Relaxed structures from a DFT study of P substituting for Ti at the (011) twin boundary in C54 TiSi2

They can include metastable forms and reference structures, such as a clean host or a free molecule. Learned potentials proposed many of the starting structures, and made any amorphous part.

A slab (128 Si and 64 Ti atoms), relaxed in r2SCAN with the first 40 atoms held:
192
Lattice="9.5577 5.9227 0 -9.5577 5.9227 0 0 0 36.36" pbc="T T F"
Si 0.636 0.672 14.702
Si -5.349 3.63 14.705
Si -0.57 3.63 14.705
Si 4.209 3.63 14.705
Si -4.143 6.595 14.702
Si 0.636 6.595 14.702
Si 5.415 6.595 14.702
Si -0.57 9.553 14.705
Si -2.964 2.669 15.547
Si 1.815 2.669 15.547
Si -6.527 5.633 15.548
Si -1.748 5.633 15.548
Si 3.031 5.633 15.548
Si 7.81 5.633 15.548
Si -2.964 8.592 15.547
Si 1.815 8.592 15.547
Ti -0.604 1.732 16.701
Ti -4.108 4.691 16.7
Ti 0.671 4.692 16.7
Ti 5.45 4.691 16.7
Ti -5.383 7.656 16.701
Ti -0.604 7.655 16.701
Ti 4.175 7.655 16.701
Ti 0.671 10.614 16.7
Si -2.963 2.673 17.856
Si 1.816 2.673 17.856
Si -6.526 5.635 17.856
Si -1.747 5.635 17.856
Si 3.032 5.635 17.856
Si 7.811 5.635 17.856
Si -2.963 8.596 17.856
Si 1.816 8.596 17.856
Si 0.637 0.671 18.694
Si -5.348 3.632 18.695
Si -0.569 3.632 18.695
Si 4.21 3.632 18.695
Si -4.142 6.594 18.694
Si 0.637 6.594 18.694
Si 5.416 6.594 18.694
Si -0.569 9.555 18.695
Ti 2.09 10.16 5.562
Si 4.59 3.082 6.525
Si -5.101 3.193 6.495
Si -9.289 5.883 6.536
Si -5.485 5.455 6.748
Si 0.49 8.396 6.743
Si 0.445 2.417 6.758
Si -0.603 4.917 6.907
Si 4.123 5.371 6.893
Ti 1.844 4.292 7.731
Ti -1.757 7.294 7.744
Ti -6.722 7.361 7.685
Ti -1.688 1.314 7.795
Ti 6.522 4.329 7.803
Ti -3.022 4.388 7.776
Ti 2.952 7.387 7.756
Ti 1.869 10.193 7.992
Si 0.628 6.473 8.462
Si -0.6 3.373 8.747
Si -4.181 6.395 8.704
Si 5.418 6.372 8.726
Si -0.586 9.319 8.717
Si 0.656 0.42 8.841
Si 4.171 3.383 8.821
Si -5.359 3.367 8.883
Si -2.961 2.432 9.69
Si -1.752 5.397 9.719
Si 3.014 5.389 9.708
Si 7.804 5.356 9.729
Si -2.98 8.344 9.695
Si 1.8 2.438 9.759
Si -6.482 5.436 9.79
Si 1.827 8.267 9.838
Ti -0.589 1.496 10.716
Ti -4.126 4.483 10.706
Ti 0.621 4.459 10.717
Ti 5.411 4.469 10.705
Ti -5.342 7.426 10.74
Ti -0.56 7.409 10.67
Ti 4.214 7.391 10.729
Ti 0.638 10.367 10.725
Si -1.767 3.536 11.679
Si 3.008 3.535 11.689
Si -7.739 6.501 11.692
Si -2.942 6.516 11.664
Si 1.817 6.484 11.678
Si 6.602 6.501 11.67
Si -1.762 9.442 11.658
Si 3.039 9.443 11.692
Si 0.617 2.522 12.722
Si -5.326 5.488 12.723
Si -0.556 5.482 12.715
Si 4.223 5.476 12.725
Si -4.151 8.448 12.726
Si 0.618 8.434 12.713
Si 5.401 8.445 12.724
Si -0.559 11.39 12.726
Ti -1.748 1.591 13.667
Ti -2.965 4.556 13.675
Ti 1.809 4.553 13.675
Ti 6.595 4.553 13.667
Ti -6.524 7.521 13.669
Ti -1.745 7.512 13.673
Ti 3.032 7.513 13.676
Ti 1.814 10.475 13.672
Ti -1.744 1.592 19.728
Ti -2.967 4.557 19.728
Ti 1.812 4.554 19.725
Ti 6.594 4.558 19.73
Ti -6.524 7.52 19.729
Ti -1.744 7.518 19.73
Ti 3.033 7.517 19.728
Ti 1.812 10.477 19.725
Si 0.622 2.531 20.684
Si -5.335 5.493 20.681
Si -0.556 5.485 20.68
Si 4.222 5.488 20.68
Si 5.4 8.45 20.68
Si -4.156 8.454 20.68
Si 0.621 8.452 20.687
Si -0.553 11.406 20.684
Si -1.759 3.539 21.724
Si 3.017 3.541 21.725
Si -7.741 6.499 21.718
Si -2.957 6.502 21.723
Si 1.818 6.491 21.718
Si 6.599 6.498 21.723
Si -1.757 9.469 21.736
Si 3.023 9.459 21.718
Ti -0.567 1.502 22.675
Ti -4.149 4.459 22.674
Ti 0.622 4.456 22.681
Ti 5.402 4.462 22.683
Ti -5.341 7.429 22.673
Ti -0.568 7.417 22.682
Ti 4.214 7.419 22.677
Ti 0.625 10.387 22.7
Si -2.954 2.419 23.638
Si 1.819 2.415 23.633
Si -6.53 5.403 23.619
Si -1.759 5.375 23.641
Si 3.013 5.38 23.639
Si 7.795 5.389 23.649
Si -2.963 8.346 23.638
Si 1.82 8.335 23.618
Si 0.608 0.471 24.685
Si -5.336 3.439 24.672
Si -0.562 3.424 24.688
Si 4.217 3.436 24.69
Si -4.149 6.384 24.658
Si 0.626 6.381 24.678
Si 5.407 6.388 24.674
Si -0.572 9.383 24.715
Ti -1.748 1.395 25.649
Ti -6.545 7.335 25.639
Ti -1.747 7.324 25.618
Ti 3.028 7.334 25.618
Ti 1.832 10.262 25.561
Ti -2.96 4.339 25.652
Ti 1.817 4.332 25.654
Ti 6.602 4.355 25.668
Si -5.382 5.33 26.603
Si -0.571 5.301 26.641
Si 4.191 5.311 26.642
Si -4.117 8.228 26.636
Si 0.647 8.222 26.614
Si 5.431 8.219 26.641
Si 0.662 2.275 26.661
Si -0.493 11.185 26.716
Si -7.805 6.153 27.548
Si -2.953 6.254 27.523
Si 1.838 6.257 27.523
Si 3.085 9.246 27.54
Si -1.727 3.281 27.636
Si 3.042 3.268 27.632
Si 6.611 6.254 27.558
Si -1.743 9.199 27.614
Ti -4.198 4.309 28.534
Ti -0.598 1.225 28.64
Ti 0.648 4.269 28.574
Ti 5.384 4.26 28.557
Ti -5.367 7.127 28.591
Ti -0.594 7.129 28.617
Ti 4.157 7.192 28.62
Si 1.519 8.457 29.171
Si 1.746 2.219 29.46
Si -3.098 2.342 29.452
Si -3.032 8.219 29.477
Si -7.414 5.879 29.847
Si -2.633 5.942 29.847
Si 6.753 6.027 29.899
Si 1.932 6.198 29.858

A slab (1 P, 128 Si and 63 Ti atoms), relaxed in r2SCAN with the first 40 atoms held:
192
Lattice="9.5577 5.9227 0 -9.5577 5.9227 0 0 0 36.36" pbc="T T F"
Si 0.636 0.672 14.702
Si -5.349 3.63 14.705
Si -0.57 3.63 14.705
Si 4.209 3.63 14.705
Si -4.143 6.595 14.702
Si 0.636 6.595 14.702
Si 5.415 6.595 14.702
Si -0.57 9.553 14.705
Si -2.964 2.669 15.547
Si 1.815 2.669 15.547
Si -6.527 5.633 15.548
Si -1.748 5.633 15.548
Si 3.031 5.633 15.548
Si 7.81 5.633 15.548
Si -2.964 8.592 15.547
Si 1.815 8.592 15.547
Ti -0.604 1.732 16.701
Ti -4.108 4.691 16.7
Ti 0.671 4.692 16.7
Ti 5.45 4.691 16.7
Ti -5.383 7.656 16.701
Ti -0.604 7.655 16.701
Ti 4.175 7.655 16.701
Ti 0.671 10.614 16.7
Si -2.963 2.673 17.856
Si 1.816 2.673 17.856
Si -6.526 5.635 17.856
Si -1.747 5.635 17.856
Si 3.032 5.635 17.856
Si 7.811 5.635 17.856
Si -2.963 8.596 17.856
Si 1.816 8.596 17.856
Si 0.637 0.671 18.694
Si -5.348 3.632 18.695
Si -0.569 3.632 18.695
Si 4.21 3.632 18.695
Si -4.142 6.594 18.694
Si 0.637 6.594 18.694
Si 5.416 6.594 18.694
Si -0.569 9.555 18.695
Si -0.214 3.078 6.499
Si 4.564 3.078 6.498
Si -0.214 9.001 6.498
Si 4.565 9.001 6.498
Si -5.43 5.34 6.906
Si -0.651 5.34 6.906
Si 4.128 5.34 6.906
Si -0.651 11.263 6.906
Ti -2.95 4.286 7.746
Ti 1.828 4.286 7.747
Ti 6.607 4.286 7.747
Ti 1.829 10.208 7.747
Ti -1.768 1.413 7.801
Ti -6.547 7.336 7.801
Ti -1.768 7.336 7.801
Ti 3.011 7.336 7.801
Si -8.89 6.335 8.734
Si -4.111 6.335 8.734
Si 0.668 6.335 8.734
Si 5.447 6.335 8.734
Si -5.333 3.397 8.818
Si -0.554 3.397 8.818
Si 4.225 3.397 8.818
Si -0.554 9.319 8.818
Si -2.967 2.441 9.727
Si 1.812 2.441 9.727
Si -6.502 5.354 9.725
Si -1.723 5.354 9.725
Si 3.056 5.354 9.726
Si 7.834 5.354 9.726
Si -2.967 8.363 9.727
Si 1.812 8.363 9.727
Ti -0.564 1.477 10.703
Ti -4.131 4.471 10.728
Ti 0.648 4.471 10.728
Ti 5.426 4.471 10.728
Ti -5.343 7.4 10.703
Ti -0.564 7.4 10.703
Ti 4.215 7.4 10.703
Ti 0.648 10.394 10.728
Si -1.753 3.527 11.686
Si 3.026 3.527 11.686
Si -7.726 6.507 11.668
Si -2.948 6.507 11.668
Si 1.831 6.507 11.668
Si 6.61 6.507 11.669
Si -1.753 9.45 11.686
Si 3.026 9.45 11.686
Si 0.622 2.517 12.719
Si -5.333 5.481 12.723
Si -0.554 5.48 12.723
Si 4.224 5.48 12.723
Si -4.157 8.44 12.719
Si 0.621 8.44 12.719
Si 5.4 8.44 12.719
Si -0.555 11.403 12.723
Ti -1.749 1.593 13.671
Ti -2.965 4.554 13.672
Ti 1.814 4.553 13.672
Ti 6.593 4.554 13.673
Ti -6.528 7.516 13.67
Ti -1.749 7.515 13.671
Ti 3.03 7.516 13.67
Ti 1.814 10.476 13.672
Ti -1.746 1.596 19.731
Ti -2.966 4.556 19.729
Ti 1.812 4.556 19.729
Ti 6.591 4.555 19.731
Ti -6.522 7.517 19.729
Ti -1.744 7.517 19.73
Ti 3.036 7.516 19.726
Ti 1.812 10.479 19.725
Si 0.622 2.525 20.68
Si -5.332 5.487 20.681
Si -0.556 5.49 20.68
Si 4.224 5.486 20.685
Si -4.157 8.448 20.682
Si 0.624 8.451 20.68
Si 5.401 8.453 20.686
Si -0.557 11.406 20.677
Si -1.759 3.54 21.723
Si 3.021 3.528 21.719
Si -7.741 6.498 21.717
Si -2.955 6.504 21.724
Si 1.821 6.497 21.716
Si 6.596 6.497 21.722
Si -1.756 9.458 21.728
Si 3.027 9.467 21.716
Ti -0.567 1.497 22.674
Ti -4.149 4.469 22.691
Ti 0.627 4.457 22.678
Ti 5.412 4.453 22.686
Ti -5.338 7.417 22.684
Ti -0.562 7.42 22.677
Ti 4.213 7.425 22.681
Ti 0.625 10.383 22.679
Si -2.951 2.431 23.639
Si 1.82 2.412 23.63
Si -6.54 5.378 23.625
Si -1.77 5.396 23.639
Si 3.029 5.374 23.624
Si 7.794 5.386 23.632
Si 1.829 8.346 23.61
Si -2.941 8.331 23.653
Si 0.615 0.457 24.662
Si -5.336 3.438 24.687
Si -0.568 3.43 24.675
Si 4.206 3.412 24.673
Si -4.154 6.398 24.689
Si 0.633 6.38 24.659
Si 5.423 6.384 24.669
Si -0.577 9.366 24.681
Ti -1.751 1.397 25.642
Ti 1.818 4.34 25.615
Ti 6.603 4.328 25.634
Ti -6.563 7.313 25.643
Ti 3.036 7.299 25.608
Ti 1.825 10.308 25.635
Ti -2.957 4.367 25.669
Ti -1.747 7.335 25.732
Si 0.781 8.201 26.412
Si -0.562 5.168 26.517
Si 4.228 5.25 26.547
Si 0.628 2.337 26.622
Si -5.378 5.285 26.645
Si 5.429 8.23 26.634
Si -4.175 8.275 26.68
Si -0.567 11.195 26.657
Si 6.604 6.255 27.54
Si 3.062 9.167 27.525
Si -7.81 6.224 27.648
Si -3.146 6.244 27.607
Si 2.032 6.158 27.584
Si -1.771 3.314 27.656
Si 2.981 3.393 27.741
Si -1.899 9.422 27.799
P -0.49 7.62 28.134
Ti 0.706 9.981 28.508
Ti -0.618 1.296 28.567
Ti 0.631 4.231 28.553
Ti 5.308 4.308 28.637
Ti 4.295 7.099 28.648
Ti -5.426 7.21 28.622
Ti -4.295 4.228 28.706
Si 1.744 2.054 29.362
Si -2.995 2.296 29.496
Si -6.654 5.253 29.532
Si 2.86 5.062 29.558
Si -3.353 8.29 29.749
Si 2.827 8.892 29.831
Si 6.964 5.962 29.856
Si -3.201 6.07 30.008
